Relaxed crystal structures

CuSb (P63/mmc), relaxed in r2SCAN+rVV10:
{"group": "P6_3/mmc", "cell": {"a": 4.162, "c": 5.067}, "sites": [["Cu", "2a", 0, 0, 0], ["Sb", "2c", "1/3", "2/3", 0.25]]}

Rh2Pt7 (P-31m), relaxed in r2SCAN+rVV10:
{"group": "P-31m", "cell": {"a": 4.781, "c": 6.767}, "sites": [["Rh", "2c", "1/3", "2/3", 0], ["Pt", "1a", 0, 0, 0], ["Pt", "6k", 0.3351, 0, 0.3292]]}

Rh2Pt7 (C2/m), relaxed in r2SCAN+rVV10:
{"group": "C2/m", "cell": {"a": 8.74, "b": 3.897, "c": 8.28, "beta": 108.58}, "sites": [["Pt", "2a", 0, 0, 0], ["Pt", "4i", 0.3328, 0, 0.1101], ["Rh", "4i", 0.6668, 0, 0.2226], ["Pt", "4i", -0.0012, 0, 0.331], ["Pt", "4i", 0.3322, 0, 0.4451]]}

Ca2Pd3 (Immm), relaxed in r2SCAN+rVV10:
{"group": "Immm", "cell": {"a": 4.493, "b": 5.479, "c": 8.38}, "sites": [["Ca", "4i", 0, 0, 0.3001], ["Pd", "2b", 0, 0.5, 0.5], ["Pd", "4g", 0, 0.2597, 0]]}

Ca2Pd3 (R-3m), relaxed in r2SCAN+rVV10:
{"group": "R-3m", "cell": {"a": 5.362, "c": 12.61}, "sites": [["Ca", "6c", 0, 0, 0.1249], ["Pd", "9e", 0.5, 0, 0]]}

HfPt8 (I4/mmm), relaxed in r2SCAN+rVV10:
{"group": "I4/mmm", "cell": {"a": 8.398, "c": 3.946}, "sites": [["Hf", "2a", 0, 0, 0], ["Pt", "8h", 0.3355, 0.3355, 0], ["Pt", "8i", 0.3317, 0, 0]]}
